Relaxed structures from a DFT study of a Ge dangling bond (backed by two Ge and one O) near the interface of SiO2 on Ge(001)

They can include metastable forms and reference structures, such as a clean host or a free molecule. Learned potentials proposed many of the starting structures, and made any amorphous part.

A reaction's end (Ge96H5O71Si30, charge +1), relaxed in r2SCAN:
202
Lattice="11.3532 0 0 0 11.3532 0 -0.0758 -0.4005 28.642" pbc="T T T"
O 11.328 5.686 0.372
O 5.638 11.203 0.37
Ge 9.829 10.108 0.635
Ge 6.925 6.859 0.813
Ge 10.266 4.365 0.887
Ge 6.691 1.103 1.045
Ge 3.644 3.681 1.047
Ge 4.503 10.031 1.047
Ge 2 1.839 1.106
Ge 1.133 6.785 1.136
Ge 11.168 8.567 2.15
Ge 8.426 5.453 2.161
Ge 0.048 2.726 2.298
Ge 5.642 8.324 2.324
Ge 8.434 11.259 2.271
Ge 5.456 2.714 2.363
Ge 2.702 5.457 2.424
Ge 2.852 11.28 2.369
Ge 9.816 7.01 3.58
Ge 1.325 9.825 3.644
Ge 9.889 1.312 3.658
Ge 7.018 4.097 3.66
Ge 4.18 6.925 3.714
Ge 7.091 9.763 3.718
Ge 4.22 1.256 3.879
Ge 1.317 4.105 3.878
Ge 8.445 2.697 5.091
Ge 5.628 5.523 5.114
Ge 11.216 5.605 5.11
Ge 8.473 8.347 5.131
Ge 2.735 8.377 5.079
Ge 11.289 11.23 5.099
Ge 2.767 2.678 5.236
Ge 5.665 11.165 5.177
Ge 9.826 4.151 6.518
Ge 7.027 6.947 6.538
Ge 1.33 6.973 6.541
Ge 4.167 9.766 6.529
Ge 9.889 9.786 6.532
Ge 1.324 1.262 6.581
Ge 7.065 1.267 6.563
Ge 4.216 4.12 6.573
Ge 11.257 2.726 7.928
Ge 5.59 8.351 7.934
Ge 5.623 2.684 7.979
Ge 2.766 5.54 7.953
Ge 8.426 5.532 7.968
Ge 11.288 8.385 7.985
Ge 2.758 11.189 7.959
Ge 8.47 11.19 7.964
Ge 9.874 1.293 9.349
Ge 4.178 1.25 9.379
Ge 1.341 4.107 9.367
Ge 7.033 4.113 9.399
Ge 4.193 6.949 9.373
Ge 9.854 6.939 9.389
Ge 1.354 9.801 9.407
Ge 7.008 9.764 9.354
Ge 11.28 -0.093 10.785
Ge 2.739 2.662 10.792
Ge 8.455 2.67 10.78
Ge 5.6 5.526 10.8
Ge 11.294 5.524 10.799
Ge 2.792 8.374 10.783
Ge 8.408 8.351 10.794
Ge 5.598 11.173 10.783
Ge 9.825 9.836 12.138
Ge 7.032 1.238 12.175
Ge 4.174 4.083 12.175
Ge 9.885 4.056 12.202
Ge 1.378 6.97 12.18
Ge 4.188 9.776 12.241
Ge 1.33 1.269 12.283
Ge 6.996 6.941 12.259
Ge 11.295 8.474 13.487
Ge 8.408 -0.172 13.638
Ge 5.599 2.63 13.557
Ge 2.791 5.519 13.58
Ge 8.472 5.475 13.582
Ge 2.745 -0.19 13.677
Ge 11.276 2.703 13.734
Ge 5.566 8.364 13.711
Ge 9.943 6.972 14.814
Ge 4.165 1.267 15.037
Ge 7 4.059 14.962
Ge 9.881 1.146 15.126
Ge 1.344 4.219 15.082
Ge 4.123 6.937 15.105
Ge 1.352 9.721 15.105
Ge 7.021 9.762 15.133
Ge 0.39 6.186 16.23
Ge 3.027 2.989 16.321
H 10.037 3.888 16.276
Ge 5.456 5.303 16.35
Ge 8.726 8.433 16.284
Ge 8.22 2.446 16.369
Ge 2.246 7.843 16.378
Ge 5.607 -0.078 16.482
Ge 11.055 10.847 16.544
O 4.229 4.157 16.905
H 9.814 4.24 16.904
O 9.972 9.506 16.904
O 6.764 1.22 17.216
O 6.428 5.682 17.793
O 10.833 6.052 17.764
O 8.258 7.625 17.768
H 2.552 8.206 17.828
O 2.425 2.329 17.859
O 4.801 10.593 17.917
O 8.382 2.752 18.137
O 5.694 8.116 18.111
O -0.006 -0.011 18.227
Si 6.914 7.082 18.459
Si 7.042 2.011 18.7
O 1.215 4.495 18.741
O 5.863 3.025 19.015
Si 5.241 9.414 18.961
Si 2.2 3.287 19.142
Si 0.121 5.596 19.181
O 8.983 10.708 19.321
O 3.548 4 19.64
Si 10.59 10.775 19.554
O 6.52 9.88 19.804
O 0.807 6.89 19.872
O 11.031 9.266 19.915
O 7.155 1.042 19.95
O 4.069 8.969 19.96
O 10.359 4.924 20.117
O 7.255 7.016 20.057
Si 5.034 3.788 20.163
Si 7.676 10.887 20.239
O 1.639 2.429 20.387
O 5.578 5.247 20.491
O 10.894 0.404 20.8
Si 0.499 8.201 20.776
O 9.536 2.628 21.212
Si 6.873 5.892 21.174
Si 9.554 4.248 21.338
O 8.04 4.783 21.283
Si 3.408 8.453 21.344
O 1.864 8.918 21.274
O 3.388 6.826 21.46
O 5.072 2.985 21.563
O 1.698 4.601 21.835
O 7.954 10.674 21.798
Si 10.459 1.482 21.92
Si 1.628 2.955 21.927
O 11.082 7.681 22.107
Si 2.698 5.745 22.467
O 0.359 2.24 22.592
O 4.187 9.134 22.586
O 10.295 4.621 22.729
O 6.487 6.409 22.665
O 2.874 2.488 22.826
Si 4.258 3.313 22.933
O 9.702 0.715 23.127
O 3.903 4.886 23.142
Si 8.219 0.093 23.199
O 7.187 1.32 23.382
O 1.804 6.627 23.487
O 4.854 0.191 23.552
Si 0.385 7.424 23.574
Si 4.347 10.053 23.914
O 5.138 2.769 24.148
Si 5.81 1.304 24.225
Si 9.921 5.168 24.201
O 8.338 5.389 24.154
Si 7.059 6.344 24.195
O 0.624 8.87 24.238
O 7.984 10.393 24.393
O 10.716 6.549 24.458
O 7.523 7.835 24.568
O 2.903 10.216 24.603
O 5.49 9.434 24.893
Si 7.085 9.274 25.141
Si 1.632 9.524 25.306
O 10.224 4.145 25.417
O 6.129 5.736 25.396
O 6.098 1.019 25.797
O 8.297 2.451 26.062
O 2.21 8.337 26.243
O 0.795 10.59 26.202
Si 9.202 3.692 26.593
H 9.606 7.905 26.628
O 7.484 9.305 26.719
Si 6.88 2.06 26.764
Si 6.534 4.985 26.799
O 6.012 3.445 26.858
O 8.166 4.92 26.945
Si 8.631 8.508 27.562
Si 2.436 8.351 27.837
Si 0.808 10.861 27.803
O 9.941 3.226 27.945
O 1.677 0.843 28.078
O 5.928 5.759 28.096
O 7.213 1.457 28.209
O 3.943 8.791 28.204
H 3.921 3.629 28.253
O 2.056 6.906 28.413
O 1.457 9.506 28.474
O 10.744 -0.318 28.561
O 8.037 7.434 28.594

A reaction's end (Ge96H5O71Si30, charge +1), relaxed in r2SCAN:
202
Lattice="11.3532 0 0 0 11.3532 0 -0.0758 -0.4005 28.642" pbc="T T T"
O 11.336 5.683 0.371
O 5.645 11.204 0.373
Ge 9.833 10.107 0.636
Ge 6.932 6.858 0.808
Ge 10.27 4.367 0.891
Ge 6.699 1.106 1.044
Ge 3.653 3.687 1.047
Ge 4.511 10.034 1.05
Ge 2.01 1.844 1.105
Ge 1.137 6.783 1.141
Ge 8.433 5.459 2.16
Ge 11.175 8.569 2.151
Ge 0.058 2.729 2.296
Ge 5.654 8.327 2.321
Ge 8.441 11.264 2.271
Ge 5.467 2.72 2.361
Ge 2.711 5.46 2.426
Ge 2.861 11.285 2.369
Ge 9.823 7.014 3.58
Ge 1.335 9.83 3.642
Ge 9.901 1.317 3.656
Ge 7.029 4.103 3.66
Ge 4.192 6.931 3.712
Ge 7.1 9.767 3.716
Ge 4.229 1.262 3.877
Ge 1.325 4.107 3.877
Ge 8.461 2.708 5.089
Ge 5.641 5.532 5.112
Ge 11.226 5.609 5.106
Ge 2.749 8.386 5.077
Ge 8.482 8.354 5.129
Ge 11.301 11.237 5.096
Ge 2.779 2.685 5.233
Ge 5.675 11.172 5.174
Ge 9.841 4.162 6.523
Ge 1.342 6.978 6.532
Ge 7.038 6.957 6.538
Ge 4.18 9.776 6.532
Ge 9.902 9.793 6.527
Ge 1.336 1.27 6.579
Ge 7.08 1.276 6.551
Ge 4.228 4.128 6.567
Ge 11.277 2.737 7.931
Ge 2.782 5.552 7.945
Ge 5.606 8.363 7.938
Ge 5.64 2.693 7.966
Ge 8.44 5.55 7.97
Ge 11.301 8.387 7.975
Ge 2.77 11.203 7.96
Ge 8.484 11.202 7.951
Ge 9.886 1.301 9.339
Ge 7.029 9.784 9.35
Ge 4.202 1.266 9.371
Ge 1.367 4.123 9.366
Ge 7.044 4.122 9.388
Ge 4.203 6.959 9.372
Ge 9.867 6.961 9.395
Ge 1.363 9.803 9.394
Ge 11.285 -0.099 10.768
Ge 2.782 2.688 10.79
Ge 8.463 2.677 10.764
Ge 5.619 5.54 10.793
Ge 11.306 5.531 10.794
Ge 2.806 8.393 10.779
Ge 8.434 8.393 10.801
Ge 5.619 11.191 10.779
Ge 1.369 1.259 12.224
Ge 7.05 1.253 12.173
Ge 4.226 4.092 12.202
Ge 9.895 4.061 12.182
Ge 1.372 6.999 12.169
Ge 7.015 6.968 12.234
Ge 4.212 9.788 12.235
Ge 9.832 9.879 12.179
Ge 8.446 5.463 13.548
Ge 11.31 8.5 13.509
Ge 5.663 2.643 13.6
Ge 2.827 5.588 13.559
Ge 2.776 -0.163 13.657
Ge 8.407 -0.114 13.685
Ge 11.238 2.599 13.658
Ge 5.591 8.379 13.705
Ge 9.854 7.02 14.775
Ge 1.492 4.012 14.851
Ge 4.234 1.235 15.034
Ge 7.09 4.045 15.011
Ge 4.161 6.948 15.128
Ge 1.363 9.796 15.106
Ge 6.982 9.816 15.142
Ge 9.82 1.244 15.193
H 0.723 4.935 15.978
Ge 3.116 2.952 16.312
Ge 5.512 5.296 16.349
Ge 8.671 8.489 16.276
Ge 0.249 6.561 16.386
Ge 2.324 7.956 16.405
Ge 8.804 3.068 16.459
Ge 11.023 10.894 16.523
Ge 5.559 -0.119 16.55
H 9.895 4.13 16.604
O 10.085 9.413 16.797
O 4.204 4.224 16.889
O 6.644 1.013 17.365
O 2.39 2.368 17.817
O 6.497 5.684 17.78
O 8.24 7.703 17.783
O 4.601 10.432 17.832
O 10.78 6.176 17.886
H 2.58 8.262 17.875
O 8.371 2.731 18.149
O 11.297 -0.023 18.22
O 5.659 8.065 18.155
Si 6.925 7.09 18.478
Si 7.034 1.954 18.631
O 1.224 4.557 18.702
Si 5.162 9.384 18.95
O 5.856 2.99 18.973
Si 2.182 3.32 19.111
Si 0.135 5.618 19.243
O 8.952 10.607 19.314
Si 10.553 10.74 19.545
O 3.547 3.969 19.642
O 6.428 9.988 19.721
O 11.063 9.25 19.903
O 7.261 1.103 19.975
O 0.846 6.883 19.953
O 4.037 8.931 19.995
Si 5.055 3.762 20.128
O 7.271 7.02 20.073
O 10.39 4.898 20.151
Si 7.641 10.908 20.21
O 1.566 2.456 20.326
O 5.595 5.232 20.44
O 10.849 0.38 20.78
Si 0.499 8.211 20.821
O 9.529 2.62 21.232
Si 6.87 5.876 21.167
O 8.05 4.786 21.287
Si 9.554 4.232 21.359
Si 3.396 8.423 21.387
O 1.857 8.916 21.352
O 5.107 2.993 21.549
O 3.368 6.797 21.486
O 1.668 4.575 21.828
O 7.891 10.639 21.773
Si 10.438 1.453 21.912
Si 1.605 2.928 21.885
O 11.044 7.7 22.131
Si 2.664 5.712 22.477
O 0.36 2.187 22.572
O 4.198 9.087 22.621
O 2.881 2.443 22.73
O 6.459 6.37 22.661
O 10.293 4.606 22.751
Si 4.25 3.284 22.897
O 9.674 0.67 23.104
O 3.865 4.846 23.147
Si 8.184 0.061 23.167
O 7.172 1.302 23.374
O 1.759 6.592 23.491
O 4.853 0.156 23.556
Si 0.354 7.414 23.592
Si 4.342 10.026 23.935
O 5.102 2.736 24.132
Si 5.798 1.284 24.219
Si 9.901 5.158 24.215
O 8.315 5.361 24.159
Si 7.035 6.318 24.19
O 0.611 8.853 24.263
O 7.955 10.366 24.37
O 10.676 6.55 24.474
O 7.499 7.81 24.558
O 2.892 10.204 24.607
O 5.473 9.414 24.931
Si 7.074 9.25 25.138
Si 1.625 9.513 25.317
O 10.217 4.144 25.435
O 6.109 5.719 25.399
O 6.09 1.012 25.794
O 8.289 2.447 26.062
O 0.792 10.583 26.213
O 2.212 8.33 26.254
Si 9.191 3.686 26.603
H 9.632 7.905 26.633
O 7.497 9.288 26.71
Si 6.872 2.052 26.759
Si 6.521 4.974 26.802
O 6 3.435 26.862
O 8.153 4.912 26.953
Si 8.644 8.501 27.558
Si 2.444 8.35 27.846
Si 0.814 10.86 27.812
O 9.929 3.221 27.956
O 1.684 0.842 28.079
O 5.923 5.754 28.102
O 7.214 1.451 28.204
O 3.951 8.792 28.208
H 3.927 3.637 28.253
O 2.069 6.905 28.426
O 1.466 9.506 28.485
O 10.753 -0.317 28.574
O 8.05 7.422 28.585

A reaction's end (Ge96H5O71Si30, charge +1), relaxed in r2SCAN:
202
Lattice="11.3532 0 0 0 11.3532 0 -0.0758 -0.4005 28.642" pbc="T T T"
O 11.326 5.69 0.373
O 5.637 11.208 0.371
Ge 9.831 10.115 0.636
Ge 6.927 6.865 0.81
Ge 10.266 4.369 0.891
Ge 6.69 1.107 1.05
Ge 3.644 3.685 1.047
Ge 4.503 10.036 1.048
Ge 1.999 1.843 1.105
Ge 1.133 6.789 1.135
Ge 11.168 8.572 2.15
Ge 8.425 5.459 2.16
Ge 0.049 2.73 2.3
Ge 5.643 8.328 2.324
Ge 8.435 11.264 2.272
Ge 5.455 2.719 2.365
Ge 2.702 5.462 2.423
Ge 2.851 11.284 2.369
Ge 9.815 7.015 3.58
Ge 1.325 9.829 3.645
Ge 9.889 1.317 3.66
Ge 7.017 4.103 3.661
Ge 4.18 6.929 3.713
Ge 7.092 9.767 3.718
Ge 4.218 1.26 3.88
Ge 1.318 4.109 3.879
Ge 8.444 2.702 5.092
Ge 5.627 5.529 5.115
Ge 11.215 5.609 5.109
Ge 2.734 8.381 5.079
Ge 8.472 8.351 5.132
Ge 11.288 11.235 5.1
Ge 2.766 2.683 5.237
Ge 5.664 11.169 5.176
Ge 9.825 4.156 6.519
Ge 1.327 6.977 6.541
Ge 7.026 6.952 6.539
Ge 4.166 9.771 6.529
Ge 9.888 9.79 6.533
Ge 1.323 1.266 6.582
Ge 7.064 1.272 6.563
Ge 4.214 4.125 6.574
Ge 11.256 2.73 7.929
Ge 5.589 8.356 7.935
Ge 5.62 2.688 7.98
Ge 2.764 5.544 7.953
Ge 8.424 5.537 7.967
Ge 11.286 8.388 7.986
Ge 2.756 11.193 7.96
Ge 8.468 11.194 7.963
Ge 9.873 1.296 9.349
Ge 4.175 1.255 9.379
Ge 1.34 4.111 9.369
Ge 7.03 4.118 9.398
Ge 9.85 6.944 9.39
Ge 4.189 6.955 9.372
Ge 1.352 9.803 9.407
Ge 7.006 9.771 9.355
Ge 11.279 -0.091 10.785
Ge 2.737 2.662 10.794
Ge 8.453 2.674 10.777
Ge 5.595 5.532 10.797
Ge 11.291 5.529 10.798
Ge 2.79 8.379 10.786
Ge 8.403 8.357 10.794
Ge 5.595 11.18 10.785
Ge 9.823 9.839 12.14
Ge 7.032 1.245 12.175
Ge 4.171 4.089 12.174
Ge 9.882 4.06 12.199
Ge 1.375 6.973 12.18
Ge 4.184 9.784 12.244
Ge 1.327 1.268 12.286
Ge 6.985 6.95 12.257
Ge 11.294 8.476 13.49
Ge 8.405 -0.165 13.638
Ge 5.604 2.643 13.557
Ge 2.784 5.518 13.579
Ge 8.465 5.484 13.57
Ge 2.744 -0.188 13.687
Ge 11.269 2.702 13.729
Ge 5.556 8.37 13.717
Ge 9.929 6.974 14.807
Ge 4.169 1.282 15.035
Ge 7.002 4.083 14.968
Ge 9.882 1.153 15.127
Ge 1.336 4.204 15.073
Ge 4.105 6.941 15.106
Ge 1.351 9.712 15.114
Ge 7.017 9.77 15.134
Ge 0.346 6.137 16.22
Ge 8.219 2.457 16.346
Ge 3.035 3.004 16.323
Ge 8.723 8.438 16.279
Ge 5.449 5.325 16.357
Ge 2.209 7.81 16.383
Ge 5.615 -0.055 16.48
Ge 11.054 10.844 16.545
O 4.225 4.18 16.919
O 9.976 9.501 16.903
O 6.791 1.254 17.198
H 10.945 3.073 17.518
H 11.123 2.378 17.711
O 10.788 5.929 17.741
O 6.402 5.721 17.806
O 8.27 7.625 17.763
H 2.527 8.175 17.831
O 2.463 2.348 17.872
O 4.81 10.64 17.926
O 8.405 2.804 18.102
O 5.722 8.175 18.1
O -0.005 -0.019 18.234
Si 6.916 7.115 18.459
Si 7.078 2.054 18.683
O 1.345 4.596 18.729
O 5.898 3.061 19.004
Si 5.244 9.453 18.966
Si 2.232 3.32 19.143
Si 0.142 5.583 19.158
O 8.974 10.722 19.31
Si 10.578 10.788 19.564
O 3.586 3.947 19.724
O 0.76 6.928 19.813
O 6.5 9.932 19.836
O 7.187 1.085 19.933
O 4.069 8.978 19.947
O 10.998 9.284 19.952
O 10.449 4.858 20.129
O 7.25 7.063 20.058
Si 5.093 3.791 20.19
Si 7.678 10.925 20.242
O 1.563 2.484 20.349
O 5.611 5.263 20.495
O 10.879 0.424 20.803
Si 0.487 8.204 20.77
Si 6.902 5.926 21.172
O 9.521 2.635 21.251
Si 9.588 4.255 21.347
O 8.095 4.844 21.258
Si 3.405 8.457 21.329
O 1.86 8.917 21.251
O 3.388 6.829 21.443
O 5.186 2.999 21.594
O 1.694 4.621 21.847
O 7.969 10.721 21.798
Si 10.463 1.493 21.94
Si 1.624 2.976 21.898
O 11.106 7.652 22.108
Si 2.714 5.75 22.465
O 0.378 2.245 22.595
O 4.18 9.135 22.576
O 2.911 2.484 22.724
O 10.319 4.627 22.742
O 6.513 6.424 22.668
Si 4.286 3.309 22.914
O 3.922 4.881 23.123
Si 8.226 0.118 23.212
O 9.715 0.727 23.154
O 7.192 1.343 23.405
O 4.873 0.18 23.548
O 1.84 6.638 23.499
Si 0.411 7.419 23.579
Si 4.353 10.046 23.907
Si 5.807 1.303 24.237
O 5.103 2.753 24.167
Si 9.942 5.171 24.212
O 8.36 5.398 24.159
Si 7.081 6.353 24.198
O 0.636 8.874 24.229
O 7.98 10.402 24.39
O 10.749 6.545 24.472
O 7.546 7.841 24.577
O 2.913 10.22 24.603
O 5.493 9.419 24.884
Si 7.089 9.278 25.14
Si 1.639 9.529 25.302
O 10.233 4.143 25.427
O 6.145 5.74 25.393
O 6.097 1.016 25.809
O 8.3 2.449 26.067
O 2.214 8.341 26.241
O 0.8 10.594 26.197
Si 9.207 3.69 26.599
H 9.61 7.923 26.629
O 7.483 9.317 26.72
Si 6.882 2.062 26.769
Si 6.541 4.987 26.798
O 6.016 3.449 26.855
O 8.173 4.919 26.949
Si 8.63 8.519 27.562
Si 2.437 8.355 27.836
Si 0.81 10.865 27.799
O 9.943 3.223 27.952
O 1.678 0.847 28.076
O 5.932 5.762 28.093
O 7.215 1.466 28.218
O 3.943 8.794 28.206
H 3.923 3.633 28.254
O 2.054 6.91 28.411
O 1.458 9.511 28.472
O 10.745 -0.314 28.556
O 8.037 7.439 28.588

A reaction's end (Ge96H5O71Si30, charge +1), relaxed in HSE06:
202
Lattice="11.3532 0 0 0 11.3532 0 -0.0758 -0.4005 28.642" pbc="T T T"
O 11.319 5.693 0.39
O 5.634 11.202 0.388
Ge 9.846 10.105 0.632
Ge 6.928 6.864 0.809
Ge 10.267 4.371 0.897
Ge 6.691 1.102 1.041
Ge 2.006 1.842 1.108
Ge 3.652 3.682 1.051
Ge 1.135 6.785 1.132
Ge 4.51 10.029 1.059
Ge 8.43 5.463 2.161
Ge 11.178 8.569 2.152
Ge 0.055 2.73 2.299
Ge 5.651 8.322 2.331
Ge 8.441 11.261 2.261
Ge 5.463 2.713 2.367
Ge 2.708 5.462 2.421
Ge 2.856 11.281 2.37
Ge 9.819 7.016 3.579
Ge 1.331 9.83 3.646
Ge 9.893 1.316 3.652
Ge 7.024 4.104 3.658
Ge 4.184 6.929 3.716
Ge 7.1 9.767 3.714
Ge 4.223 1.259 3.879
Ge 1.322 4.109 3.875
Ge 8.455 2.707 5.087
Ge 5.634 5.529 5.111
Ge 11.22 5.61 5.103
Ge 2.742 8.385 5.079
Ge 8.479 8.354 5.13
Ge 11.293 11.237 5.094
Ge 2.773 2.685 5.231
Ge 5.672 11.168 5.172
Ge 7.074 1.275 6.548
Ge 9.835 4.16 6.519
Ge 1.335 6.976 6.532
Ge 7.032 6.955 6.535
Ge 4.175 9.773 6.53
Ge 9.896 9.792 6.526
Ge 1.329 1.269 6.575
Ge 4.222 4.125 6.566
Ge 11.268 2.734 7.928
Ge 2.774 5.549 7.941
Ge 5.599 8.358 7.936
Ge 8.476 11.199 7.949
Ge 5.633 2.689 7.964
Ge 8.432 5.546 7.967
Ge 11.294 8.385 7.973
Ge 2.763 11.2 7.955
Ge 9.878 1.297 9.337
Ge 7.02 9.781 9.346
Ge 4.194 1.262 9.368
Ge 1.359 4.118 9.362
Ge 7.035 4.118 9.386
Ge 4.195 6.953 9.369
Ge 9.859 6.957 9.391
Ge 1.356 9.8 9.39
Ge 11.277 -0.105 10.765
Ge 2.773 2.682 10.784
Ge 8.453 2.671 10.762
Ge 5.609 5.535 10.791
Ge 11.297 5.527 10.788
Ge 2.798 8.388 10.774
Ge 8.425 8.388 10.795
Ge 5.608 11.186 10.776
Ge 7.038 1.249 12.171
Ge 1.361 1.254 12.22
Ge 4.214 4.085 12.198
Ge 9.887 4.055 12.176
Ge 1.361 6.995 12.162
Ge 7.006 6.966 12.228
Ge 4.2 9.783 12.231
Ge 9.821 9.874 12.175
Ge 8.435 5.456 13.537
Ge 2.816 5.585 13.549
Ge 11.3 8.492 13.502
Ge 5.649 2.636 13.598
Ge 2.764 -0.171 13.655
Ge 8.396 -0.122 13.679
Ge 11.228 2.592 13.651
Ge 5.582 8.376 13.697
Ge 1.483 4.006 14.845
Ge 9.846 7.007 14.765
Ge 4.222 1.223 15.035
Ge 7.08 4.041 15.001
Ge 4.156 6.939 15.113
Ge 1.348 9.785 15.099
Ge 6.973 9.809 15.138
Ge 9.815 1.234 15.184
H 0.698 4.893 15.988
Ge 3.102 2.94 16.311
Ge 5.498 5.289 16.34
Ge 8.662 8.474 16.266
Ge 8.796 3.061 16.44
Ge 0.248 6.541 16.371
Ge 2.32 7.944 16.386
Ge 11.009 10.88 16.517
Ge 5.555 -0.122 16.555
H 9.889 4.125 16.572
O 10.062 9.412 16.778
O 4.198 4.209 16.853
O 6.632 1.014 17.365
O 2.382 2.378 17.822
O 6.455 5.686 17.78
O 8.227 7.664 17.753
O 4.609 10.431 17.838
O 10.803 6.165 17.88
H 2.573 8.245 17.859
O 8.363 2.73 18.125
O 11.287 -0.04 18.208
O 5.668 8.079 18.157
Si 6.914 7.081 18.471
Si 7.039 1.949 18.626
O 1.227 4.552 18.73
O 5.866 2.978 18.993
Si 5.167 9.388 18.958
Si 2.2 3.327 19.121
Si 0.144 5.626 19.249
O 8.96 10.583 19.328
Si 10.559 10.741 19.546
O 3.57 3.993 19.608
O 6.426 9.996 19.731
O 0.848 6.897 19.949
O 11.082 9.265 19.926
O 7.29 1.097 19.961
O 4.047 8.923 20
Si 5.058 3.757 20.134
O 7.267 7.011 20.063
O 10.4 4.921 20.166
Si 7.65 10.902 20.212
O 1.629 2.455 20.35
O 5.616 5.211 20.468
O 10.851 0.407 20.757
Si 0.515 8.217 20.831
O 9.543 2.64 21.236
Si 6.885 5.879 21.173
O 8.073 4.805 21.302
Si 9.572 4.249 21.372
Si 3.41 8.427 21.395
O 1.874 8.917 21.356
O 5.059 2.978 21.546
O 3.38 6.805 21.511
O 1.695 4.574 21.84
O 7.893 10.642 21.775
Si 10.446 1.465 21.901
Si 1.625 2.93 21.905
O 11.068 7.703 22.142
Si 2.679 5.715 22.496
O 0.367 2.192 22.564
O 4.212 9.103 22.62
O 6.482 6.384 22.663
O 2.872 2.452 22.791
O 10.306 4.613 22.767
Si 4.247 3.287 22.915
O 9.685 0.673 23.085
Si 8.198 0.062 23.164
O 3.879 4.85 23.164
O 7.187 1.299 23.38
O 1.769 6.586 23.507
O 4.861 0.17 23.558
Si 0.372 7.416 23.603
Si 4.358 10.039 23.933
O 5.129 2.745 24.127
Si 5.812 1.29 24.219
Si 9.912 5.168 24.226
O 8.331 5.377 24.167
Si 7.05 6.33 24.192
O 0.632 8.854 24.27
O 7.98 10.368 24.365
O 10.691 6.556 24.483
O 7.508 7.821 24.56
O 2.909 10.211 24.605
O 5.495 9.432 24.922
Si 7.092 9.261 25.135
Si 1.645 9.523 25.317
O 10.219 4.152 25.446
O 6.125 5.732 25.4
O 6.098 1.024 25.793
O 8.292 2.454 26.075
O 0.812 10.592 26.207
O 2.237 8.346 26.253
Si 9.192 3.693 26.611
H 9.615 7.872 26.645
O 7.518 9.304 26.703
Si 6.871 2.065 26.762
Si 6.526 4.982 26.8
O 6.002 3.446 26.854
O 8.155 4.917 26.956
Si 8.644 8.503 27.561
Si 2.446 8.352 27.845
Si 0.823 10.865 27.804
O 9.923 3.232 27.965
O 1.68 0.85 28.084
O 5.932 5.753 28.103
O 7.191 1.465 28.209
O 3.949 8.768 28.235
H 3.928 3.629 28.255
O 2.042 6.911 28.407
O 1.478 9.516 28.477
O 10.76 -0.329 28.56
O 8.021 7.464 28.607
